Relaxed structures from a DFT study of one CO molecule in organosilicate glass (SiCOH) with one methyl group to each Si (modelled as Si22C22O33H66)

They can include metastable forms, forms that only their symmetry keeps from distorting, and reference structures, such as a clean host or a free molecule. Many lattices were held, and may come from another functional. Learned potentials proposed many of the starting structures, and made any amorphous part.

A cell of the film with one added CO (23 C, 66 H, 34 O and 22 Si atoms), relaxed in r2SCAN+rVV10:
145
Lattice="11.0894 -0.0019 -0.0105 -0.0254 12.0279 0.3979 -0.02 0.3939 12.4046" pbc="T T T"
C 5.872 2.087 0.106
H 0.997 1.731 0.307
O 1.292 7.066 0.337
C 0.825 2.805 0.427
O 5.576 4.88 0.571
H 10.879 2.935 0.742
O 6.151 7.401 0.975
H 6.238 1.885 1.117
Si 6.353 9.025 1.131
O 3.536 3.316 1.154
O 3.678 6.599 1.239
Si 5.228 6.176 1.499
H 3.975 9.513 1.499
Si 2.003 3.475 1.668
Si 2.108 6.567 1.659
H 9.288 4.183 1.817
H 8.884 2.459 1.88
H 10.053 7.117 1.874
O 1.683 5.038 2.011
O 7.746 9.264 1.96
C 4.899 9.729 2.048
H 7.647 3.67 2.233
H 8.517 6.295 2.185
H 4.981 10.816 2.154
H 0.807 10.947 2.219
H 10.525 12.054 2.167
C 8.708 3.43 2.357
C 9.282 6.938 2.628
H 0.897 0.437 2.741
C 0.219 11.646 2.825
H 1.995 8.71 2.854
H 7.471 12.093 2.904
O 1.885 2.659 3.069
C 1.798 7.662 3.103
H 4.802 9.3 3.053
Si 8.543 8.528 3.172
C 5.464 5.792 3.285
H 6.135 0.676 3.471
H 9.738 6.396 3.46
H 0.773 7.597 3.474
H 4.834 4.936 3.558
H 6.496 5.542 3.55
O 9.729 9.493 3.684
H 5.167 6.644 3.905
H 2.471 7.396 3.927
C 6.983 12.045 3.884
H 6.629 11.018 4.018
Si 9.158 3.364 4.144
Si 10.548 10.772 4.245
O 10.766 3.329 4.343
O 7.46 8.286 4.372
Si 1.226 2.911 4.542
Si 8.166 0.486 4.838
H 4.246 1.315 4.794
O 8.471 2.075 4.832
O 8.583 4.675 4.913
H 2.141 5.168 4.879
H 3.708 11.664 5.035
O 9.552 11.733 5.09
O 1.305 1.499 5.344
O 0.597 10.229 5.28
C 3.931 0.434 5.364
C 2.172 4.223 5.431
H 3.223 3.926 5.526
H 10.372 7.386 5.552
C 5.861 3.257 5.666
H 0.136 5.843 5.703
Si 7.33 8.123 5.984
C 10.453 6.468 6.145
H 4.889 7.942 6.145
H 5.417 9.639 6.192
Si 2.402 0.793 6.325
Si 8.86 5.542 6.262
H 1.79 4.391 6.444
O 7.604 6.576 6.42
H 1.81 7.89 6.376
H 4.747 12.154 6.392
C 5.651 8.625 6.533
O 8.483 9.067 6.636
O 7.455 12.161 6.667
O 6.055 3.419 6.774
Si 0.931 10.127 6.87
H 10.795 6.746 7.147
C 1.959 8.627 7.17
H 3.022 8.881 7.204
O 1.737 11.459 7.336
O 8.882 4.522 7.525
O 2.729 1.797 7.569
H 5.582 8.611 7.627
O 10.65 10.077 7.73
H 3.228 6.178 7.924
Si 9.167 9.527 8.024
O 9.008 1.192 8.14
H 4.622 5.097 8.059
H 1.684 8.159 8.119
Si 7.771 12.177 8.262
H 5.828 1.513 8.413
C 3.958 5.757 8.624
O 8.268 10.684 8.709
C 6.264 0.581 8.786
O 0.399 1.821 8.776
Si 1.98 2.103 8.989
H 4.561 6.58 9.018
O 9.212 8.267 9.025
H 5.485 11.821 9.078
Si 8.906 4.604 9.153
Si 9.975 1.725 9.334
O 2.168 3.676 9.351
H 6.832 5.873 9.398
H 6.528 4.14 9.531
O 9.941 5.791 9.57
H 3.243 8.719 9.74
O 9.473 3.211 9.76
C 7.224 4.937 9.811
H 6.466 0.703 9.854
Si 3.093 4.855 9.975
Si 9.922 7.314 10.13
C 2.709 1 10.276
H 3.792 1.157 10.334
O 0.382 7.796 10.294
H 2.51 11.984 10.392
C 9.891 0.596 10.791
O 2.146 5.875 10.821
C 3.046 8.613 10.81
H 7.22 5.023 10.902
H 10.192 11.615 10.913
O 4.143 4.165 11.009
H 8.869 0.519 11.179
Si 1.698 7.405 11.161
H 2.777 9.6 11.201
H 2.288 1.165 11.271
H 3.971 8.297 11.303
H 7.322 9.806 11.278
H 5.588 10.17 11.304
H 10.528 0.951 11.605
H 7.933 7.268 11.571
C 9.009 7.4 11.713
H 6.72 2.641 11.861
H 0.911 3.683 11.855
C 6.514 10.226 11.885
H 6.738 11.288 12.041
H 5.32 1.59 12.161
H 9.167 8.352 12.229
H 9.355 6.601 12.376
Si 4.734 3.943 12.504

A cell of the film with one added CO (23 C, 66 H, 34 O and 22 Si atoms), relaxed in r2SCAN+rVV10:
145
Lattice="11.0894 -0.0019 -0.0105 -0.0254 12.0279 0.3979 -0.02 0.3939 12.4046" pbc="T T T"
C 5.88 2.073 0.169
Si 4.756 3.53 0.166
H 1.175 1.664 0.309
O 1.308 7.034 0.334
C 0.89 2.705 0.492
O 5.593 4.863 0.602
H 10.947 2.703 0.84
O 6.135 7.394 0.972
Si 6.333 9.024 1.043
H 6.292 1.905 1.169
O 3.564 3.317 1.253
O 3.678 6.552 1.272
H 3.947 9.568 1.303
Si 5.238 6.164 1.523
Si 2.019 3.45 1.738
Si 2.104 6.538 1.669
H 8.955 2.547 1.77
H 9.5 4.236 1.761
H 10.034 7.204 1.832
O 7.693 9.309 1.909
C 4.856 9.777 1.881
O 1.652 5.016 2.022
H 4.958 10.864 1.968
H 7.798 3.85 2.054
H 10.807 12.034 2.113
C 8.827 3.525 2.248
H 8.515 6.367 2.172
H 1.137 11.035 2.458
C 9.275 7.027 2.598
H 2.02 8.697 2.821
H 0.959 0.547 2.9
H 4.715 9.373 2.891
C 0.4 11.703 2.914
H 7.41 12.022 2.864
C 1.788 7.661 3.09
Si 8.531 8.622 3.12
O 1.901 2.685 3.167
C 5.503 5.803 3.31
H 6.077 0.6 3.437
H 9.747 6.502 3.431
H 0.753 7.634 3.439
H 4.885 4.946 3.607
H 6.541 5.569 3.564
O 9.718 9.622 3.562
H 5.205 6.66 3.923
H 2.435 7.395 3.933
C 6.945 11.995 3.856
H 6.623 10.964 4.032
Si 9.143 3.409 4.061
Si 10.562 10.831 4.23
O 10.732 3.309 4.381
O 7.491 8.414 4.365
Si 1.195 2.923 4.62
O 8.362 2.133 4.665
Si 8.143 0.533 4.76
O 8.556 4.731 4.803
H 2.113 5.182 4.985
O 9.558 11.832 5.015
H 3.778 11.975 4.956
H 4.347 1.547 5.073
O 0.509 10.191 5.314
C 3.971 0.583 5.434
O 1.283 1.512 5.424
C 2.103 4.239 5.542
H 10.337 7.44 5.515
H 0.098 5.892 5.597
H 3.143 3.934 5.699
Si 7.352 8.201 5.969
C 10.42 6.5 6.07
H 4.904 8.083 6.103
O 7.518 0.21 6.223
Si 8.821 5.58 6.163
O 7.584 6.631 6.343
H 5.478 9.758 6.253
Si 2.403 0.801 6.375
H 1.772 7.868 6.354
H 4.738 12.16 6.438
H 1.665 4.418 6.53
C 5.682 8.72 6.536
O 8.524 9.088 6.67
Si 0.91 10.107 6.886
H 10.769 6.738 7.079
C 1.902 8.578 7.176
H 2.966 8.819 7.252
O 1.797 11.406 7.29
O 8.816 4.535 7.408
H 5.605 8.645 7.627
O 2.673 1.736 7.681
O 10.656 10.133 7.793
H 3.146 5.968 7.921
O 9.062 1.245 8.12
H 4.49 4.826 8.065
H 1.593 8.082 8.101
Si 9.162 9.6 8.065
Si 7.793 12.272 8.213
H 5.884 1.676 8.276
C 3.874 5.541 8.619
C 6.283 0.747 8.697
O 8.237 10.773 8.684
Si 8.949 4.622 9.029
H 4.527 6.35 8.961
H 5.481 12.008 8.998
O 0.44 1.494 9.069
O 9.175 8.405 9.141
Si 1.998 1.931 9.153
Si 9.962 1.729 9.387
H 6.786 5.702 9.444
O 9.903 5.891 9.372
O 2.083 3.51 9.529
H 6.639 3.945 9.514
O 9.706 3.314 9.6
H 3.283 8.502 9.673
H 6.459 0.902 9.767
C 7.281 4.788 9.791
Si 3.021 4.732 10.038
Si 9.892 7.33 10.118
O 0.358 7.78 10.324
C 2.912 0.883 10.362
H 3.969 1.167 10.379
H 2.825 11.86 10.454
C 3.087 8.464 10.748
O 2.065 5.79 10.824
C 9.474 0.823 10.921
H 7.333 4.83 10.883
O 4.11 4.131 11.088
H 2.877 9.483 11.088
H 9.4 11.771 11.15
Si 1.684 7.339 11.153
H 7.365 9.633 11.204
H 5.641 10.033 11.151
H 8.487 1.149 11.269
H 3.996 8.12 11.253
H 2.518 0.962 11.379
H 7.911 7.038 11.536
H 10.187 1.016 11.729
C 8.977 7.225 11.698
C 6.552 10.116 11.754
H 6.799 11.181 11.832
H 6.697 2.625 11.886
H 0.894 3.639 11.945
H 5.33 1.559 12.27
H 9.37 6.405 12.308
H 9.069 8.146 12.279
O 0.85 10.589 12.298
C 10.955 10.087 12.562

A cell of the film with one added CO (23 C, 66 H, 34 O and 22 Si atoms), relaxed in r2SCAN+rVV10:
145
Lattice="11.0894 -0.0019 -0.0105 -0.0254 12.0279 0.3979 -0.02 0.3939 12.4046" pbc="T T T"
C 5.725 1.999 0.208
C 0.669 3.085 0.198
H 10.712 3.229 0.462
O 5.524 4.795 0.58
O 6.279 7.264 0.978
O 3.361 3.374 1.07
Si 6.481 8.893 1.088
H 6.012 1.796 1.245
O 2.844 0.222 1.301
O 3.753 6.642 1.25
H 4.106 9.53 1.325
Si 1.818 3.638 1.52
Si 5.267 6.109 1.507
Si 2.163 6.708 1.574
O 1.617 5.21 1.905
C 5.012 9.643 1.931
H 9.047 2.419 1.979
H 9.414 4.153 1.973
H 10.112 7.05 1.994
O 7.828 9.165 1.981
H 5.186 10.712 2.087
H 0.484 11.126 2.107
C 3.414 0.517 2.24
H 7.752 3.601 2.224
H 10.005 11.921 2.151
H 8.578 6.218 2.256
C 8.802 3.381 2.446
H 0.342 0.646 2.559
C 9.326 6.86 2.729
H 2.079 8.867 2.743
C 10.913 11.72 2.733
O 1.551 2.784 2.877
H 4.826 9.191 2.913
C 1.837 7.829 2.994
H 7.382 12.003 2.985
Si 8.563 8.449 3.243
C 5.489 5.699 3.289
H 0.798 7.805 3.333
H 5.991 0.487 3.526
H 4.852 4.843 3.545
H 6.519 5.443 3.557
H 9.767 6.315 3.565
H 2.47 7.547 3.843
O 9.716 9.425 3.804
H 5.191 6.54 3.923
C 6.883 11.922 3.958
H 6.601 10.872 4.088
Si 9.096 3.291 4.264
Si 10.434 10.807 4.255
O 7.438 8.224 4.406
Si 1.18 2.909 4.462
O 10.681 3.182 4.596
H 2.033 5.205 4.728
Si 8.037 0.432 4.911
O 8.289 2.028 4.864
O 8.521 4.616 5.008
O 1.524 1.472 5.138
H 3.232 4.003 5.235
O 0.6 10.393 5.209
O 9.438 11.703 5.17
H 4.621 1.246 5.289
C 2.165 4.254 5.255
H 3.984 11.676 5.255
H 10.331 7.293 5.606
C 4.095 0.368 5.677
H 0.066 5.743 5.83
Si 7.272 8.087 6.019
H 4.831 7.917 6.102
C 10.388 6.399 6.237
H 5.365 9.613 6.152
Si 2.438 0.826 6.321
H 1.886 4.389 6.305
Si 8.777 5.498 6.349
H 1.693 7.946 6.309
O 7.532 6.547 6.476
C 5.581 8.601 6.51
O 8.402 9.033 6.701
Si 0.899 10.21 6.802
O 7.367 12.108 6.756
H 3.009 8.963 6.92
H 4.697 11.958 6.855
C 1.95 8.719 7.04
H 10.726 6.71 7.23
O 1.655 11.55 7.332
O 2.612 1.914 7.522
O 8.751 4.514 7.64
H 5.474 8.599 7.601
O 10.615 10.072 7.647
H 3.334 6.129 7.864
H 4.621 4.92 7.95
H 1.796 8.302 8.038
Si 9.16 9.514 8.041
O 8.936 1.208 8.189
Si 7.733 12.148 8.337
H 5.79 1.459 8.485
C 4.052 5.648 8.538
O 0.302 1.94 8.761
O 8.291 10.672 8.768
C 6.241 0.546 8.893
H 4.751 6.412 8.89
Si 1.889 2.181 8.958
O 9.275 8.271 9.062
H 5.466 11.777 9.237
Si 8.872 4.64 9.26
Si 9.908 1.759 9.37
O 2.119 3.741 9.352
O 9.994 5.779 9.592
H 3.471 8.64 9.561
H 6.484 4.368 9.735
H 6.931 6.077 9.674
H 6.463 0.723 9.949
O 9.365 3.214 9.857
Si 3.157 4.844 9.932
C 7.259 5.088 10.014
Si 10.058 7.317 10.117
O 0.533 7.781 10.142
C 2.602 1.034 10.213
H 3.685 1.176 10.289
H 2.392 12.028 10.295
C 3.208 8.658 10.623
C 9.909 0.582 10.792
O 2.325 5.941 10.8
H 2.931 9.685 10.886
H 10.217 11.619 10.864
O 4.171 4.085 10.957
Si 1.854 7.481 11.039
H 7.312 5.111 11.107
H 8.904 0.469 11.214
H 2.172 1.168 11.208
H 4.099 8.389 11.201
H 5.835 9.954 11.196
H 7.572 9.625 11.284
H 10.567 0.914 11.6
H 0.821 4 11.656
H 8.239 7.256 11.779
C 9.319 7.425 11.789
C 6.723 10.045 11.83
H 6.623 2.545 12.033
H 6.917 11.116 11.964
H 5.195 1.507 12.221
H 9.511 8.389 12.269
H 0.796 2.407 12.435
H 9.77 6.648 12.415
Si 4.641 3.892 12.501
O 1.43 7.635 12.611

A cell of the film with one added CO (23 C, 66 H, 34 O and 22 Si atoms), relaxed in r2SCAN+rVV10:
145
Lattice="11.0894 -0.0019 -0.0105 -0.0254 12.0279 0.3979 -0.02 0.3939 12.4046" pbc="T T T"
C 5.928 2.154 0.105
H 1.166 1.719 0.239
C 0.919 2.765 0.444
O 1.252 7.013 0.378
O 5.597 4.959 0.481
H 10.98 2.79 0.802
O 6.117 7.489 0.956
H 6.317 1.995 1.116
O 3.613 3.36 1.185
O 3.671 6.604 1.239
Si 6.336 9.096 1.219
Si 5.239 6.219 1.455
Si 2.073 3.457 1.697
H 9.472 4.193 1.747
Si 2.109 6.543 1.685
H 3.978 9.472 1.723
H 8.948 2.499 1.788
H 10.137 7.154 1.755
O 1.71 5.01 2.049
O 7.788 9.275 1.956
H 7.786 3.793 2.1
H 8.62 6.312 2.107
H 0.884 10.926 2.133
H 10.6 12.033 2.064
C 4.914 9.711 2.242
C 8.823 3.48 2.263
H 4.952 10.796 2.382
C 9.391 6.961 2.53
H 0.971 0.429 2.634
C 0.294 11.633 2.727
H 1.972 8.689 2.878
H 7.43 12.02 2.904
O 1.969 2.634 3.096
C 1.818 7.637 3.134
Si 8.628 8.519 3.127
C 5.528 5.746 3.213
H 4.875 9.246 3.233
H 9.872 6.417 3.346
H 4.967 4.828 3.433
H 6.121 0.552 3.537
H 6.58 5.562 3.451
H 0.811 7.543 3.546
O 9.781 9.507 3.667
H 5.173 6.522 3.897
H 2.531 7.394 3.931
C 7.003 11.97 3.912
Si 9.209 3.377 4.065
H 6.712 10.93 4.09
Si 10.622 10.798 4.168
O 10.809 3.284 4.31
O 7.569 8.191 4.318
Si 1.269 2.885 4.552
O 8.457 2.1 4.706
Si 8.234 0.501 4.787
O 8.644 4.695 4.828
H 2.142 5.157 4.925
O 9.641 11.798 4.984
H 3.78 11.771 5.098
H 4.414 1.333 5.181
O 0.681 10.268 5.201
H 4.873 8.129 5.268
O 1.343 1.48 5.363
C 2.173 4.207 5.47
H 10.312 7.424 5.529
C 3.966 0.406 5.558
H 3.225 3.929 5.598
H 0.136 5.92 5.708
Si 7.241 8.032 5.897
C 10.417 6.514 6.131
Si 8.861 5.524 6.208
C 5.455 8.406 6.152
H 5.301 9.476 6.329
Si 2.369 0.762 6.407
O 7.57 6.512 6.391
H 1.78 7.856 6.381
H 1.754 4.358 6.47
H 4.674 11.967 6.62
O 8.21 9.063 6.693
O 7.614 12.195 6.655
Si 0.891 10.107 6.808
H 5.04 7.852 6.996
H 10.726 6.81 7.138
C 1.914 8.615 7.157
H 2.976 8.875 7.197
O 8.908 4.473 7.448
O 1.648 11.433 7.368
O 10.536 10.004 7.525
O 2.635 1.758 7.668
H 3.136 6.071 7.882
H 4.481 4.925 8.008
Si 9.074 9.518 7.977
H 1.629 8.172 8.116
O 9.151 1.181 8.181
H 6.006 1.68 8.299
Si 7.877 12.226 8.253
C 3.867 5.635 8.571
C 6.364 0.732 8.715
O 8.299 10.722 8.732
H 4.524 6.436 8.927
O 9.175 8.286 9.001
H 5.541 12.02 8.99
Si 8.944 4.563 9.078
O 5.707 9.283 9.089
O 0.485 1.536 9.172
Si 2.028 2.012 9.159
H 6.763 5.65 9.287
Si 9.998 1.683 9.476
O 2.079 3.61 9.467
H 6.614 3.901 9.488
O 9.896 5.815 9.484
C 6.057 8.346 9.625
O 9.637 3.245 9.709
C 7.237 4.769 9.73
H 6.526 0.866 9.789
H 3.117 8.78 9.79
Si 3.026 4.822 9.991
Si 9.842 7.309 10.107
H 4.076 1.338 10.31
C 3.027 1.034 10.362
O 0.292 7.786 10.354
H 2.948 11.999 10.497
H 7.228 4.901 10.816
O 2.111 5.892 10.806
C 2.919 8.663 10.858
C 9.572 0.719 10.99
O 4.115 4.177 11.013
Si 1.624 7.399 11.193
H 2.589 9.635 11.243
H 9.72 11.675 11.248
H 8.523 0.854 11.27
H 2.688 1.151 11.395
H 7.795 7.194 11.449
H 3.853 8.4 11.364
H 7.211 10.149 11.385
H 5.47 10.491 11.515
C 8.859 7.344 11.648
H 10.186 1.058 11.831
H 6.76 2.694 11.837
H 0.929 3.713 11.906
C 6.417 10.475 12.063
H 5.379 1.638 12.209
H 8.97 8.294 12.181
H 9.189 6.547 12.319
H 6.644 11.508 12.354
Si 4.767 3.991 12.486

A cell of the film with one added CO (23 C, 66 H, 34 O and 22 Si atoms), relaxed in r2SCAN+rVV10:
145
Lattice="11.0894 -0.0019 -0.0105 -0.0254 12.0279 0.3979 -0.02 0.3939 12.4046" pbc="T T T"
C 5.857 2.132 0.087
H 0.992 1.776 0.32
O 1.261 7.075 0.329
C 0.813 2.848 0.453
O 5.564 4.925 0.561
H 10.871 2.966 0.782
O 6.136 7.445 0.973
H 6.227 1.928 1.097
O 3.528 3.36 1.147
Si 6.333 9.069 1.126
O 3.66 6.644 1.215
Si 5.208 6.22 1.488
H 3.956 9.546 1.511
Si 2.004 3.516 1.683
Si 2.093 6.605 1.651
H 10.509 0.101 1.787
H 9.249 4.212 1.784
H 10.044 7.173 1.846
H 8.838 2.49 1.854
O 7.732 9.311 1.945
O 1.684 5.079 2.03
C 4.883 9.767 2.054
H 7.61 3.709 2.214
H 8.516 6.341 2.169
H 4.96 10.854 2.162
H 0.789 11.052 2.228
C 8.671 3.463 2.332
H 7.484 0.098 2.506
C 9.28 6.99 2.606
H 0.842 0.526 2.772
H 1.972 8.763 2.819
C 0.183 11.727 2.842
O 1.907 2.704 3.09
C 1.788 7.717 3.083
H 4.795 9.336 3.059
Si 8.532 8.574 3.155
C 5.429 5.837 3.276
H 9.745 6.452 3.435
H 6.114 0.707 3.46
H 6.454 5.568 3.547
H 0.766 7.649 3.465
H 4.778 4.998 3.551
O 9.709 9.547 3.67
H 5.147 6.699 3.891
H 2.47 7.467 3.904
C 6.966 12.081 3.882
H 6.615 11.053 4.019
Si 9.138 3.401 4.114
Si 10.522 10.823 4.248
O 10.748 3.353 4.292
O 7.448 8.319 4.353
Si 1.205 2.952 4.545
H 4.19 1.315 4.748
Si 8.142 0.532 4.838
O 8.453 2.118 4.814
O 8.579 4.722 4.878
H 2.095 5.215 4.904
H 3.657 11.658 5.032
O 9.523 11.767 5.108
C 3.89 0.444 5.34
O 0.574 10.271 5.274
O 1.274 1.541 5.35
O 5.71 3.289 5.431
C 2.111 4.272 5.461
H 3.159 3.981 5.593
H 10.329 7.456 5.552
H 0.11 5.921 5.655
Si 7.304 8.154 5.962
C 10.426 6.526 6.122
H 4.859 7.97 6.103
Si 8.843 5.582 6.231
H 5.388 9.666 6.159
Si 2.376 0.821 6.317
O 7.579 6.606 6.397
H 1.798 7.932 6.36
H 4.716 12.182 6.361
C 5.938 3.418 6.537
H 1.693 4.44 6.459
C 5.619 8.651 6.499
O 8.447 9.101 6.627
O 7.42 12.221 6.667
Si 0.902 10.16 6.866
H 10.778 6.783 7.126
C 1.935 8.663 7.162
H 2.996 8.921 7.207
O 1.703 11.494 7.338
O 8.865 4.551 7.486
O 2.731 1.82 7.559
H 5.542 8.635 7.592
O 10.618 10.102 7.721
H 3.23 6.221 7.904
Si 9.133 9.56 8.014
O 9.02 1.215 8.121
H 4.641 5.162 8.07
H 1.655 8.184 8.104
Si 7.76 12.222 8.257
H 5.88 1.618 8.461
C 3.955 5.814 8.618
O 8.236 10.721 8.696
C 6.274 0.655 8.802
O 0.404 1.856 8.768
Si 1.985 2.143 8.976
H 4.537 6.649 9.021
O 9.172 8.304 9.019
Si 8.889 4.633 9.116
H 5.462 11.932 9.07
Si 9.977 1.759 9.317
O 2.172 3.72 9.319
H 6.81 5.895 9.372
H 6.513 4.159 9.477
O 9.916 5.827 9.531
O 9.466 3.246 9.726
H 3.182 8.79 9.739
C 7.204 4.954 9.773
H 6.483 0.733 9.873
Si 3.081 4.904 9.957
Si 9.884 7.341 10.114
C 2.718 1.062 10.279
H 3.801 1.216 10.326
O 0.34 7.831 10.292
H 2.513 12.04 10.42
C 9.888 0.641 10.782
O 2.116 5.916 10.791
C 2.999 8.661 10.81
H 7.198 5.024 10.865
H 10.187 11.657 10.913
O 4.123 4.217 11.001
H 8.867 0.57 11.172
Si 1.661 7.438 11.151
H 2.726 9.639 11.223
H 2.304 1.252 11.273
H 3.931 8.343 11.287
H 7.283 9.847 11.266
H 5.551 10.222 11.306
H 7.888 7.265 11.545
H 10.528 1.002 11.593
C 8.963 7.401 11.693
H 6.701 2.684 11.838
H 0.886 3.736 11.885
C 6.483 10.271 11.88
H 6.714 11.331 12.038
H 5.3 1.636 12.146
H 9.112 8.35 12.217
H 9.31 6.599 12.351
Si 4.721 3.989 12.492

A cell of the film with one added CO (23 C, 66 H, 34 O and 22 Si atoms), relaxed in r2SCAN+rVV10:
145
Lattice="11.0894 -0.0019 -0.0105 -0.0254 12.0279 0.3979 -0.02 0.3939 12.4046" pbc="T T T"
Si 4.459 3.476 0.142
H 0.441 1.909 0.211
C 0.482 3.001 0.169
H 5.329 1.198 0.35
H 10.55 3.371 0.268
O 5.015 4.987 0.39
H 3.907 9.496 0.425
C 5.717 2.201 0.556
Si 6.243 8.899 0.946
H 4.821 10.89 1.02
O 3.15 3.27 1.088
O 6.031 7.274 1.058
C 4.648 9.816 1.166
Si 1.607 3.613 1.484
H 5.984 2.239 1.617
Si 5.095 6.071 1.607
Si 2.041 6.718 1.571
O 1.42 5.219 1.702
H 10.59 0.121 1.804
O 3.622 6.683 1.92
H 9.17 6.963 1.948
O 7.289 9.309 2.135
H 9.511 2.547 2.178
H 7.995 3.448 2.217
H 9.541 4.316 2.204
H 4.21 9.685 2.156
H 0.703 10.884 2.2
H 0.17 8.079 2.41
C 9.021 3.435 2.594
C 1.199 7.874 2.716
H 1.733 8.828 2.749
H 0.967 0.314 2.792
C 0.202 11.619 2.838
O 1.298 2.876 2.897
H 7.449 12.097 2.946
H 6.592 4.693 3.047
H 7.978 6.264 3.046
C 8.776 7.001 2.965
C 5.66 5.247 3.153
Si 8.168 8.691 3.35
H 4.88 4.528 3.436
H 6.139 0.782 3.467
H 9.576 6.697 3.644
O 9.436 9.663 3.584
H 1.167 7.483 3.739
C 6.926 12.08 3.909
H 5.776 5.944 3.989
H 6.478 11.089 4.023
Si 10.417 10.785 4.218
H 4.087 0.14 4.449
Si 9.122 3.35 4.434
Si 1.137 2.948 4.516
O 3.915 9.359 4.495
C 4.13 8.248 4.608
O 7.219 8.682 4.688
H 2.063 5.22 4.791
Si 8.094 0.473 4.892
O 10.684 3.27 4.875
O 8.29 2.077 4.975
O 1.495 1.476 5.105
H 3.298 3.989 5.083
O 9.536 11.835 5.09
H 4.598 1.637 5.246
C 2.242 4.236 5.24
O 8.475 4.649 5.152
O 0.376 10.065 5.24
C 4.168 0.643 5.418
H 10.515 7.053 5.563
Si 2.504 0.783 6.18
H 1.852 7.829 6.179
H 2.086 4.315 6.322
H 0.072 5.565 6.295
Si 7.361 8.305 6.264
C 10.406 6.347 6.393
O 7.545 6.702 6.437
H 4.855 12.112 6.429
Si 8.727 5.582 6.453
O 7.446 12.013 6.713
O 8.716 9.03 6.804
Si 0.962 10.058 6.755
H 5.525 9.817 6.944
C 1.957 8.524 7.017
O 1.897 11.359 6.996
H 5.08 8.101 7.11
H 3.013 8.781 7.123
C 5.888 8.827 7.236
H 10.624 6.888 7.316
O 2.592 1.699 7.522
O 8.557 4.685 7.797
H 3.563 5.766 7.787
O 10.836 10.147 7.834
H 1.639 8.008 7.925
H 4.679 4.407 7.951
O 8.746 1.306 8.24
Si 9.369 9.577 8.178
H 6.144 8.855 8.302
Si 7.705 12.111 8.314
H 5.626 1.227 8.415
C 4.189 5.218 8.502
O 0.218 1.745 8.673
C 6.123 0.322 8.784
O 8.419 10.724 8.806
Si 1.805 1.969 8.92
H 4.969 5.896 8.859
H 5.416 11.507 9.022
H 3.777 8.127 9.233
O 2.04 3.534 9.305
O 9.447 8.385 9.269
Si 9.84 1.757 9.356
Si 8.892 4.708 9.387
O 10.042 5.833 9.655
O 9.483 3.268 9.831
H 6.269 0.435 9.863
Si 3.164 4.553 9.88
O 0.765 7.706 10.065
C 2.445 0.841 10.234
H 6.579 4.379 10.152
H 7.011 6.093 10.19
Si 10.273 7.342 10.201
H 3.538 0.894 10.287
C 3.552 8.324 10.284
C 7.387 5.081 10.381
H 3.373 9.399 10.395
H 2.136 11.834 10.41
O 2.408 5.738 10.7
C 9.783 0.622 10.814
Si 2.124 7.329 10.878
H 4.44 8.061 10.872
H 6.185 9.696 10.919
H 9.78 11.604 10.891
O 4.066 3.732 10.967
H 2.051 1.099 11.222
H 8.865 0.777 11.395
H 7.78 9.109 11.394
H 10.628 0.785 11.487
H 7.595 5.008 11.455
H 0.81 3.689 11.579
C 6.945 9.738 11.707
H 7.314 10.769 11.741
C 9.742 7.436 11.959
H 8.679 7.207 12.078
H 6.61 2.735 12.373
O 1.844 7.635 12.446
H 9.937 8.421 12.396
H 10.31 6.694 12.534
